Relaxed crystal structures

Y6IrSe5 (C2/m), relaxed in r2SCAN:
{"group": "C2/m", "cell": {"a": 7.154, "b": 12.382, "c": 7.115, "beta": 109.74}, "sites": [["Y", "4i", 0.2317, 0, 0.7623], ["Y", "8j", 0.2319, 0.1556, 0.2331], ["Ir", "2a", 0, 0, 0], ["Se", "2d", 0, 0.5, 0.5], ["Se", "4g", 0, 0.3347, 0], ["Se", "4h", 0, 0.1763, 0.5]]}

Dy2Y2Ir3 (R-3m), relaxed in r2SCAN:
{"group": "R-3m", "cell": {"a": 4.783, "c": 23.629}, "sites": [["Dy", "6c", 0, 0, 0.376], ["Y", "6c", 0, 0, 0.1254], ["Ir", "3a", 0, 0, 0], ["Ir", "6c", 0, 0, 0.2504]]}

YIr2P (Pnma), relaxed in r2SCAN:
{"group": "Pnma", "cell": {"a": 7.171, "b": 6.828, "c": 5.342}, "sites": [["Y", "4c", 0.0198, 0.25, 0.1184], ["Ir", "8d", 0.1764, 0.0474, 0.596], ["P", "4c", 0.3783, 0.25, 0.8734]]}

YIr2P (I41/amd), relaxed in PBEsol:
{"group": "I4_1/amd", "origin": 2, "cell": {"a": 3.941, "c": 34.953}, "sites": [["Y", "8e", 0, 0.25, 0.0506], ["Ir", "4a", 0, 0.75, 0.125], ["Ir", "4b", 0, 0.25, 0.375], ["Ir", "8e", 0, 0.25, 0.2274], ["P", "8e", 0, 0.25, 0.1635]]}

Y2IrSn2 (C2/m), relaxed in r2SCAN:
{"group": "C2/m", "cell": {"a": 10.922, "b": 4.485, "c": 10.955, "beta": 115.98}, "sites": [["Y", "4i", 0.0012, 0, 0.1707], ["Y", "4i", 0.1869, 0, 0.6288], ["Ir", "4i", 0.2764, 0, 0.1737], ["Sn", "4i", 0.3438, 0, 0.952], ["Sn", "4i", 0.4709, 0, 0.6168]]}

Dy2Y2Ir3 (I213), relaxed in r2SCAN:
{"group": "I2_13", "cell": {"a": 8.542}, "sites": [["Dy", "8a", 0.0628, 0.0628, 0.0628], ["Y", "8a", 0.3167, 0.3167, 0.3167], ["Ir", "12b", 0.3646, 0, 0.25]]}
